Relaxed point defects in ErAl2Ga2 (I4/mmm)

Each is one defect in a periodic cell, named by the atoms that it adds and removes. Nearby atoms may have rearranged, and its site needn't be the most stable one. Unless it was free, the lattice is the bulk crystal's, which may come from another functional.

One interstitial H atom (Al4Er2Ga4H), relaxed in r2SCAN with the lattice free:
11
Lattice="-4.1471 4.1469 -0.0001 -2.0154 2.1314 -5.4763 -12.326 4.2615 -10.8695" pbc="T T T"
Ga -16.416 8.481 -15.003
H -14.179 6.571 -14.342
Al -12.365 6.432 -13.572
Al -14.318 8.385 -13.572
Er -12.288 4.315 -10.862
Er -8.213 4.244 -10.808
Ga -10.2 6.404 -9.637
Al -6.177 4.255 -8.092
Al -8.201 6.28 -8.092
Ga -8.259 4.197 -6.583
Ga -2.103 2.059 -1.051
